Relaxed crystal structures

Li5Zn2P3 (P3m1), relaxed in r2SCAN:
{"group": "P3m1", "cell": {"a": 4.098, "c": 9.979}, "sites": [["P", "1a", 0, 0, 0], ["P", "1b", "1/3", "2/3", 0.334], ["P", "1c", "2/3", "1/3", 0.6704], ["Zn", "1b", "1/3", "2/3", 0.0943], ["Zn", "1c", "2/3", "1/3", 0.4232], ["Li", "1a", 0, 0, 0.2533], ["Li", "1b", "1/3", "2/3", 0.5739], ["Li", "1a", 0, 0, 0.7224], ["Li", "1c", "2/3", "1/3", 0.9284], ["Li", "1b", "1/3", "2/3", 0.8163]]}

NaZnP (P63/mmc), relaxed in LAK:
{"group": "P6_3/mmc", "cell": {"a": 4.053, "c": 8.561}, "sites": [["Na", "2a", 0, 0, 0], ["Zn", "2d", "1/3", "2/3", 0.75], ["P", "2c", "1/3", "2/3", 0.25]]}

BaCaZnP2 (Cmc21), relaxed in r2SCAN:
{"group": "Cmc2_1", "cell": {"a": 4.217, "b": 16.881, "c": 6.984}, "sites": [["Ba", "4a", 0, 0.2981, 0.52], ["Ca", "4a", 0, 0.4748, 0.2188], ["Zn", "4a", 0, 0.0884, 0.3776], ["P", "4a", 0, 0.0538, 0.0106], ["P", "4a", 0, 0.3439, 0.9631]]}

Ca2ZnP2 (Ibam), relaxed in r2SCAN:
{"group": "Ibam", "cell": {"a": 6.257, "b": 11.843, "c": 5.922}, "sites": [["Ca", "8j", 0.1867, 0.3596, 0], ["Zn", "4a", 0, 0, 0.25], ["P", "8j", 0.2211, 0.1154, 0]]}

Sr2ZnP2 (Ibam), relaxed in r2SCAN:
{"group": "Ibam", "cell": {"a": 6.47, "b": 12.5, "c": 6.199}, "sites": [["Sr", "8j", 0.1916, 0.3595, 0], ["Zn", "4a", 0, 0, 0.25], ["P", "8j", 0.2085, 0.1107, 0]]}

Ca2ZnP2 (Pmmn), relaxed in r2SCAN:
{"group": "Pmmn", "origin": 2, "cell": {"a": 4.05, "b": 7.4, "c": 7.326}, "sites": [["Ca", "4e", 0.25, 0.006, 0.7169], ["Zn", "2a", 0.25, 0.25, 0.0831], ["P", "2a", 0.25, 0.25, 0.4004], ["P", "2b", 0.25, 0.75, 0.0844]]}
